Relaxed point defects in SnHf3O8 (P2)

Each is one defect in a periodic cell, named by the atoms that it adds and removes. Nearby atoms may have rearranged, and its site needn't be the most stable one. Unless it was free, the lattice is the bulk crystal's, which may come from another functional.

Nb in place of one Hf atom (Hf23NbO64Sn8, charge +1), loosely relaxed in r2SCAN:
96
Lattice="9.7662 -5.7279 -0.0256 -9.7662 -5.7279 0.0256 0.0644 -5.7279 -10.4331" pbc="T T T"
O 6.268 -9.191 -9.552
O 1.409 -14.943 -9.497
O -3.752 -12.056 -9.499
O 1.161 -12.074 -9.529
O 6.049 -12.062 -9.543
O -3.518 -9.197 -9.527
O 1.38 -9.202 -9.546
O 1.152 -6.351 -9.545
O -1.314 -13.693 -8.706
O 3.559 -13.697 -8.699
O -5.984 -10.775 -8.67
O -1.05 -10.832 -8.73
O 3.84 -10.828 -8.743
O 8.745 -10.83 -8.735
O -1.316 -7.981 -8.718
O 3.565 -7.953 -8.721
Hf 0.037 -6.796 -7.856
Hf -4.822 -12.524 -7.786
Hf 0.033 -12.471 -7.829
Hf 4.947 -12.469 -7.834
Nb -7.277 -9.611 -7.806
Hf -2.399 -9.622 -7.818
Hf 2.491 -9.616 -7.833
Hf 7.382 -9.62 -7.847
O 1.419 -13.696 -6.965
O 1.196 -5.05 -6.973
O -3.766 -10.829 -6.933
O 1.14 -10.827 -6.925
O 6.031 -10.832 -6.939
O -3.474 -7.967 -6.932
O 1.413 -7.954 -6.942
O 6.293 -7.981 -6.946
O -1.071 -12.06 -6.124
O 3.818 -12.074 -6.137
O -6.194 -9.217 -6.145
O -1.287 -9.191 -6.112
O 3.601 -9.201 -6.119
O 8.498 -9.196 -6.137
O -1.035 -6.327 -6.142
O 3.826 -6.348 -6.124
Sn -4.838 -10.489 -5.205
Sn 0.026 -10.471 -5.214
Sn 4.918 -10.483 -5.225
Hf -7.308 -7.566 -5.19
Hf -2.402 -7.582 -5.214
Hf 2.482 -7.604 -5.213
Hf 7.372 -7.597 -5.224
Sn 0.027 -4.753 -5.21
O 1.364 -3.476 -4.36
O 1.128 -12.061 -4.311
O -3.529 -9.194 -4.331
O 1.352 -9.197 -4.321
O 6.244 -9.203 -4.346
O -3.749 -6.339 -4.295
O 1.136 -6.331 -4.326
O 6.027 -6.341 -4.328
O -1.078 -10.826 -3.503
O 3.804 -10.83 -3.514
O -6.225 -7.971 -3.5
O -1.341 -7.968 -3.494
O 3.54 -7.97 -3.485
O 8.431 -7.978 -3.511
O -1.075 -5.111 -3.507
O 3.811 -5.097 -3.534
Hf 0.006 -12.479 -2.605
Hf -2.426 -9.608 -2.602
Hf 2.458 -9.617 -2.606
Hf -4.871 -6.762 -2.598
Hf 0.021 -6.762 -2.608
Hf 4.909 -6.751 -2.629
Hf -2.424 -3.902 -2.602
Hf 2.458 -3.888 -2.625
O 1.103 -10.825 -1.701
O -3.512 -7.968 -1.711
O 1.371 -7.972 -1.706
O 6.248 -7.978 -1.745
O -3.775 -5.111 -1.702
O 1.112 -5.102 -1.721
O 5.992 -5.1 -1.731
O 1.372 -2.241 -1.745
O -1.321 -9.194 -0.877
O 3.553 -9.203 -0.873
O -5.989 -6.33 -0.883
O -1.103 -6.338 -0.914
O 3.788 -6.333 -0.921
O 8.654 -6.338 -0.932
O -1.327 -3.474 -0.886
O 3.564 -3.469 -0.913
Sn -0.011 -10.486 -0.001
Hf -2.448 -7.581 0.007
Hf 2.454 -7.566 -0.018
Sn -4.877 -4.755 0
Sn -0.002 -4.755 -0.01
Sn 4.89 -4.74 -0.02
Hf -2.454 -1.87 -0.01
Hf 2.435 -1.877 -0.021

Nb in place of one Hf atom (Hf23NbO64Sn8, charge -1), loosely relaxed in r2SCAN:
96
Lattice="9.7662 -5.7279 -0.0256 -9.7662 -5.7279 0.0256 0.0644 -5.7279 -10.4331" pbc="T T T"
Sn 0.065 -16.22 -10.425
Hf -2.373 -13.295 -10.405
Sn 0.064 -10.462 -10.43
Sn 4.957 -10.484 -10.432
O 1.362 -14.904 -9.553
O -3.788 -12.101 -9.582
O 1.156 -12.054 -9.526
O 6.074 -12.064 -9.489
O -3.521 -9.196 -9.527
O 1.38 -9.189 -9.543
O 6.279 -9.209 -9.543
O 1.165 -6.344 -9.536
O -1.343 -13.684 -8.669
O 3.55 -13.687 -8.736
O -5.987 -10.793 -8.72
O -1.062 -10.809 -8.742
O 3.85 -10.833 -8.714
O 8.739 -10.831 -8.73
O -1.306 -7.966 -8.723
O 3.569 -7.982 -8.735
Hf -4.815 -12.503 -7.768
Hf 4.934 -12.512 -7.816
Hf 0.002 -12.444 -7.831
Nb -7.31 -9.617 -7.844
Hf -2.412 -9.61 -7.804
Hf 2.498 -9.614 -7.833
Hf 7.371 -9.634 -7.83
Hf 0.042 -6.791 -7.845
O -3.661 -10.945 -7.097
O 1.308 -13.678 -6.974
O 1.161 -5.055 -6.98
O 6.027 -10.856 -6.932
O 1.131 -10.822 -6.924
O -3.48 -7.985 -6.875
O 1.394 -7.977 -6.937
O 6.269 -8.022 -6.924
O -6.323 -9.089 -6.322
O 3.768 -6.445 -6.204
O -1.081 -12.061 -6.102
O 3.811 -12.078 -6.129
O -1.287 -9.199 -6.09
O 3.587 -9.245 -6.114
O 8.48 -9.22 -6.119
O -1.019 -6.335 -6.131
Sn 0.026 -10.479 -5.204
Sn 4.92 -10.493 -5.22
Sn -4.832 -10.368 -5.16
Hf -7.347 -7.579 -5.244
Hf 2.495 -7.615 -5.216
Hf 7.35 -7.602 -5.213
Sn 0.034 -4.758 -5.216
Hf -2.365 -7.599 -5.143
O 1.374 -3.486 -4.366
O 1.116 -12.075 -4.307
O 1.367 -9.231 -4.323
O 6.251 -9.23 -4.336
O -3.725 -6.314 -4.287
O 1.15 -6.333 -4.332
O 6.067 -6.416 -4.237
O -3.389 -9.028 -4.131
O 3.81 -10.866 -3.514
O -1.063 -10.832 -3.487
O -6.221 -7.995 -3.54
O -1.22 -7.957 -3.457
O 3.569 -8.029 -3.505
O 8.444 -7.991 -3.508
O -1.058 -5.1 -3.498
O 3.706 -5.234 -3.297
Hf 0.006 -12.488 -2.598
Hf 2.475 -9.64 -2.611
Hf -4.847 -6.811 -2.619
Hf 4.89 -6.761 -2.624
Hf 0.065 -6.726 -2.591
Hf -2.428 -3.899 -2.594
Hf 2.467 -3.88 -2.618
Hf -2.376 -9.612 -2.54
O 1.102 -10.83 -1.707
O -3.495 -7.966 -1.659
O 1.406 -7.963 -1.739
O 6.253 -8.01 -1.713
O -3.775 -5.123 -1.716
O 1.123 -5.079 -1.684
O 6.025 -5.116 -1.685
O 1.366 -2.229 -1.718
O 3.551 -9.218 -0.885
O -5.994 -6.342 -0.934
O -1.094 -6.322 -0.901
O 8.65 -6.328 -0.928
O -1.319 -3.463 -0.881
O 3.575 -3.466 -0.899
O -1.279 -9.164 -0.833
O 3.846 -6.388 -0.817
Hf 2.44 -7.568 -0.012
Sn -4.88 -4.766 -0.007
Hf -2.465 -1.864 -0.002
Hf 2.46 -1.864 -0.008

Nb in place of one Hf atom (Hf23NbO64Sn8, charge -3), loosely relaxed in r2SCAN:
96
Lattice="9.7662 -5.7279 -0.0256 -9.7662 -5.7279 0.0256 0.0644 -5.7279 -10.4331" pbc="T T T"
Hf 2.527 -13.285 -10.396
Sn -4.822 -10.459 -10.416
Sn 0.058 -10.514 -10.415
Hf 2.496 -7.604 -10.43
O 6.079 -12.05 -9.564
O 6.221 -9.163 -9.604
O 1.173 -12.069 -9.466
O -3.772 -12.048 -9.512
O 1.403 -9.268 -9.542
O -3.486 -9.211 -9.544
O 1.152 -6.506 -9.527
O 1.49 -14.717 -9.267
O -1.334 -13.69 -8.83
O 3.711 -13.659 -8.738
O -1.049 -10.87 -8.705
O -5.947 -10.767 -8.697
O 3.856 -10.819 -8.732
O -1.292 -8.04 -8.743
O 3.555 -7.977 -8.696
O 8.623 -10.929 -8.584
Hf 7.349 -9.577 -7.911
Hf 0.02 -6.762 -7.855
Hf 0.014 -12.587 -7.804
Hf -4.883 -12.476 -7.813
Hf 4.988 -12.448 -7.833
Nb -7.243 -9.581 -7.764
Hf -2.384 -9.643 -7.823
Hf 2.463 -9.637 -7.821
O 1.35 -5.177 -7.151
O 1.123 -10.865 -6.95
O -3.473 -7.983 -6.962
O 6.157 -7.948 -6.953
O -3.78 -10.824 -6.932
O 6.05 -10.802 -6.937
O 1.387 -8.014 -6.917
O 1.42 -13.713 -6.842
O 8.418 -8.913 -6.375
O -1.125 -12.005 -6.177
O 3.848 -12.059 -6.141
O -6.149 -9.175 -6.068
O -1.318 -9.246 -6.113
O 3.58 -9.218 -6.112
O -1.061 -6.508 -6.142
O 3.795 -6.34 -6.112
Hf 7.344 -7.576 -5.29
Sn -4.866 -10.501 -5.201
Sn 0.019 -10.489 -5.233
Sn 4.925 -10.464 -5.25
Hf -2.409 -7.59 -5.231
Hf 2.44 -7.606 -5.212
Sn 0.01 -4.615 -5.203
Hf -7.255 -7.569 -5.12
O 1.079 -12.096 -4.424
O -3.571 -9.197 -4.371
O 6.253 -9.201 -4.376
O 1.347 -9.23 -4.33
O -3.749 -6.314 -4.315
O 6.005 -6.326 -4.319
O 1.205 -6.443 -4.172
O 1.481 -3.312 -4.155
O 3.804 -10.795 -3.551
O 8.432 -8.031 -3.601
O -1.104 -10.872 -3.54
O -1.338 -8.021 -3.546
O 3.569 -7.981 -3.51
O 3.811 -5.105 -3.51
O -6.15 -7.949 -3.426
O -1.17 -5.236 -3.308
Hf -2.466 -9.638 -2.669
Hf 0.051 -12.537 -2.63
Hf 2.441 -9.608 -2.604
Hf -0.012 -6.8 -2.608
Hf 4.899 -6.763 -2.63
Hf -4.881 -6.681 -2.6
Hf -2.412 -3.884 -2.618
Hf 2.474 -3.914 -2.561
O 1.231 -11.003 -1.976
O -3.605 -7.944 -1.789
O 6.229 -7.976 -1.732
O 1.13 -5.154 -1.669
O -3.779 -5.069 -1.681
O 5.97 -5.109 -1.743
O 1.354 -2.305 -1.669
O 1.355 -8.029 -1.635
O -1.505 -9.074 -1.051
O 8.617 -6.435 -1.061
O 3.534 -9.202 -0.859
O -5.994 -6.315 -0.867
O 3.787 -6.331 -0.923
O -1.324 -3.505 -0.891
O 3.586 -3.475 -0.867
O -1.08 -6.361 -0.836
Hf -2.5 -7.579 -0.088
Sn 0.001 -10.374 -0.044
Sn 4.891 -4.76 -0.022
Hf -2.41 -1.872 -0.015

Nb in place of one Hf atom (Hf23NbO64Sn8, charge -2, atomic moments summing to 0.9 μB), loosely relaxed in r2SCAN:
96
Lattice="9.7662 -5.7279 -0.0256 -9.7662 -5.7279 0.0256 0.0644 -5.7279 -10.4331" pbc="T T T"
Sn 0.064 -16.219 -10.423
Hf -2.368 -13.301 -10.405
Sn 0.068 -10.465 -10.423
Sn 4.957 -10.494 -10.431
Hf -2.389 -7.59 -10.419
Hf 2.535 -7.587 -10.426
O 1.339 -14.888 -9.567
O -3.771 -12.115 -9.594
O 6.281 -9.218 -9.552
O 1.161 -12.057 -9.515
O 6.08 -12.065 -9.485
O -3.487 -9.196 -9.531
O 1.388 -9.198 -9.544
O 1.16 -6.349 -9.543
O 3.632 -13.693 -8.818
O -5.97 -10.867 -8.754
O -1.344 -13.687 -8.669
O -1.056 -10.807 -8.738
O 3.851 -10.843 -8.714
O 8.734 -10.826 -8.731
O -1.292 -7.956 -8.714
O 3.577 -8.011 -8.734
Hf -4.836 -12.476 -7.787
Hf 0.001 -12.454 -7.822
Hf 4.924 -12.531 -7.814
Nb -7.316 -9.579 -7.85
Hf -2.399 -9.605 -7.801
Hf 2.5 -9.625 -7.83
Hf 7.362 -9.633 -7.829
Hf 0.067 -6.766 -7.819
O -3.647 -10.944 -7.113
O 1.236 -13.682 -6.905
O 6.024 -10.855 -6.934
O 1.128 -10.831 -6.92
O -3.471 -7.984 -6.873
O 1.387 -8.009 -6.94
O 6.262 -8.016 -6.935
O 1.146 -5.135 -6.937
O -6.287 -8.991 -6.353
O 3.777 -6.469 -6.198
O -1.094 -12.055 -6.099
O 3.8 -12.053 -6.134
O 3.579 -9.25 -6.11
O -1.288 -9.203 -6.077
O 8.451 -9.223 -6.112
O -1.04 -6.344 -6.121
Sn 0.022 -10.486 -5.201
Sn 4.918 -10.491 -5.225
Sn -4.854 -10.349 -5.18
Hf -7.344 -7.581 -5.248
Hf 2.483 -7.606 -5.229
Hf 7.335 -7.599 -5.226
Sn 0.046 -4.752 -5.234
Hf -2.367 -7.597 -5.141
O 1.117 -12.068 -4.297
O 1.359 -9.229 -4.329
O 6.241 -9.227 -4.328
O -3.727 -6.308 -4.29
O 1.148 -6.338 -4.319
O 1.378 -3.482 -4.347
O 6.069 -6.422 -4.225
O -3.391 -9.018 -4.121
O 3.808 -10.865 -3.516
O -1.065 -10.832 -3.481
O -6.217 -7.992 -3.534
O -1.222 -7.952 -3.451
O 3.564 -8.028 -3.517
O 8.441 -7.986 -3.512
O -1.054 -5.087 -3.501
O 3.695 -5.242 -3.28
Hf 0.008 -12.493 -2.597
Hf 2.468 -9.639 -2.624
Hf -4.844 -6.807 -2.617
Hf 4.887 -6.764 -2.629
Hf 0.065 -6.718 -2.594
Hf -2.426 -3.891 -2.593
Hf 2.471 -3.877 -2.612
Hf -2.38 -9.612 -2.542
O 1.102 -10.828 -1.71
O -3.495 -7.963 -1.659
O 1.402 -7.96 -1.747
O 6.256 -8.008 -1.702
O -3.779 -5.115 -1.715
O 1.125 -5.078 -1.677
O 6.024 -5.116 -1.687
O 1.369 -2.225 -1.705
O 3.548 -9.214 -0.913
O -5.996 -6.351 -0.948
O -1.093 -6.319 -0.896
O 8.655 -6.328 -0.93
O -1.309 -3.461 -0.883
O 3.582 -3.466 -0.894
O -1.28 -9.169 -0.839
O 3.843 -6.385 -0.823
Hf 2.443 -7.572 -0.016
Sn -4.887 -4.759 0.008

Nb in place of one Hf atom (Hf23NbO64Sn8, atomic moments summing to 0.9 μB), loosely relaxed in r2SCAN:
96
Lattice="9.7662 -5.7279 -0.0256 -9.7662 -5.7279 0.0256 0.0644 -5.7279 -10.4331" pbc="T T T"
Hf 2.501 -13.326 -10.434
O 1.372 -14.942 -9.569
O 1.387 -9.204 -9.55
O 6.267 -9.198 -9.562
O -3.734 -12.064 -9.517
O 1.158 -12.07 -9.531
O 6.053 -12.063 -9.539
O -3.495 -9.197 -9.534
O 1.152 -6.359 -9.547
O 8.718 -10.834 -8.75
O -1.318 -13.693 -8.709
O 3.581 -13.679 -8.722
O -5.914 -10.771 -8.697
O -1.048 -10.826 -8.726
O 3.844 -10.819 -8.73
O -1.305 -7.967 -8.707
O 3.569 -7.95 -8.718
Hf -4.832 -12.48 -7.799
Hf 0.04 -12.48 -7.831
Hf 4.94 -12.48 -7.834
Nb -7.275 -9.6 -7.809
Hf -2.396 -9.615 -7.815
Hf 2.491 -9.608 -7.832
Hf 7.377 -9.615 -7.849
Hf 0.045 -6.751 -7.84
O 6.283 -7.967 -6.956
O 1.398 -13.682 -6.944
O -3.739 -10.834 -6.917
O 1.137 -10.821 -6.937
O 6.029 -10.826 -6.941
O -3.471 -7.966 -6.929
O 1.408 -7.952 -6.946
O 1.127 -5.045 -6.945
O -1.074 -12.062 -6.128
O 3.82 -12.068 -6.135
O -6.157 -9.211 -6.073
O -1.287 -9.198 -6.103
O 3.595 -9.202 -6.115
O 8.476 -9.196 -6.132
O 3.827 -6.357 -6.12
O -1.053 -6.336 -6.122
Sn -4.848 -10.485 -5.192
Sn 0.034 -10.481 -5.22
Sn 4.917 -10.482 -5.23
Hf -7.286 -7.599 -5.207
Hf -2.403 -7.59 -5.207
Hf 2.474 -7.595 -5.221
Hf 7.359 -7.592 -5.235
Sn 0.026 -4.748 -5.212
O 1.132 -12.076 -4.327
O -3.522 -9.194 -4.314
O 1.354 -9.202 -4.331
O 6.236 -9.199 -4.344
O -3.748 -6.338 -4.298
O 1.135 -6.335 -4.312
O 6.02 -6.34 -4.313
O 1.355 -3.474 -4.333
O -1.077 -10.833 -3.511
O 3.808 -10.83 -3.519
O -6.224 -7.974 -3.479
O -1.337 -7.97 -3.489
O 3.542 -7.972 -3.499
O 8.424 -7.974 -3.519
O -1.078 -5.105 -3.504
O 3.807 -5.113 -3.497
Hf 0.021 -12.488 -2.62
Hf -2.425 -9.622 -2.603
Hf 2.459 -9.619 -2.615
Hf -4.869 -6.761 -2.601
Hf 0.018 -6.76 -2.607
Hf 4.895 -6.76 -2.613
Hf -2.424 -3.891 -2.604
Hf 2.457 -3.89 -2.617
O 1.108 -10.841 -1.737
O -3.516 -7.971 -1.715
O 1.371 -7.974 -1.727
O 6.256 -7.975 -1.737
O -3.772 -5.106 -1.705
O 1.107 -5.103 -1.715
O 5.992 -5.105 -1.723
O 1.371 -2.245 -1.732
O -1.328 -9.193 -0.893
O 3.561 -9.201 -0.9
O -5.986 -6.334 -0.896
O -1.104 -6.336 -0.91
O 3.783 -6.347 -0.907
O 8.66 -6.339 -0.947
O -1.32 -3.47 -0.888
O 3.563 -3.473 -0.902
Sn -0.004 -10.486 -0.016
Hf -2.447 -7.59 0
Sn -0.001 -4.754 -0.003
Sn 4.881 -4.753 -0.013
Sn -4.876 -4.749 0.004
Hf -2.443 -1.864 0.002
Hf 2.442 -1.868 -0.012
